Crystal record: Hf3C2F (P-3m1)

This crystal was derived from Hf3C2N (P-3m1; itself a constructed crystal) by replacing N by F.

Method
Structure relaxed by r2SCAN in our DFT code. Also run on that structure: RPA@r2SCAN (VASP). Relaxed separately: PBEsol (our DFT code).

Computing times, on virtual CPUs of a shared AMD EPYC server
Method | k-points | One run
r2SCAN (our DFT code) | 13×13×5 | 47 s on 1 CPU
PBEsol (our DFT code) | 13×13×5 | 40 s on 1 CPU
r2SCAN-L (VASP) | 13×13×5 | not given
r2SCAN+D3(BJ)-ATM (our DFT code) | 13×13×5 | 32 s on 1 CPU
HSE12s+SOC (our DFT code) | 11×11×4 | 2.5 min on 16 CPUs
HSE06 (our DFT code) | 11×11×4 | 59 s on 6 CPUs
RPA@r2SCAN (VASP) | n/a | not given
One run is the wall time to compute the 6-atom cell from scratch, at fixed geometry with those k-points, plus any analysis of its bands, orbitals and charges, which differs between methods. The RPA's time for a cell covers about twenty starts of its program, on the primitive cell and several k-meshes, which count as one run.

A machine-learned potential finds that this structure, once disturbed, distorts and gains at least 125 meV per atom. The formation energy's elemental references include diamond-cubic C. The RPA's numerical error is about 5 meV per atom in a crystal with a clear gap and 15 in one without, or at times three times that, so it doesn't resolve smaller differences. The density of states is a broadened average over interpolated bands, and can be 20% or more from the value at the Fermi level itself.

Structure
Trigonal, P-3m1 (No. 164), with a = 3.342 Å, c = 8.244 Å
C 2d (2/3, 1/3, 0.172)
F 1b (0, 0, 1/2)
Hf 1a (0, 0, 0), 2d (1/3, 2/3, 0.294)

Properties
Formation energy (eV/atom): r2SCAN gives −1.382, PBEsol gives −1.271, RPA@r2SCAN gives −1.256
Volume per atom (Å³): r2SCAN gives 13.29, PBEsol gives 13.05
Bulk modulus (GPa): PBEsol gives 154
Density of states at E_F (states/eV per atom): r2SCAN gives 0.29, PBEsol gives 0.33
Shear modulus (GPa): PBEsol gives 59
Debye temperature from elasticity (K): PBEsol gives 312

It has no band gap in r2SCAN, and the states at the Fermi level are mainly Hf d. It has none in HSE12s+SOC or HSE06 either. The machine-learned potential SevenNet-0 disagrees on the shear modulus, giving 90 GPa.

Stability
At 0 K, r2SCAN finds no imaginary vibration at the zone centre, though the hybrid HSE06 in our DFT code finds a vibration that is very soft or unstable.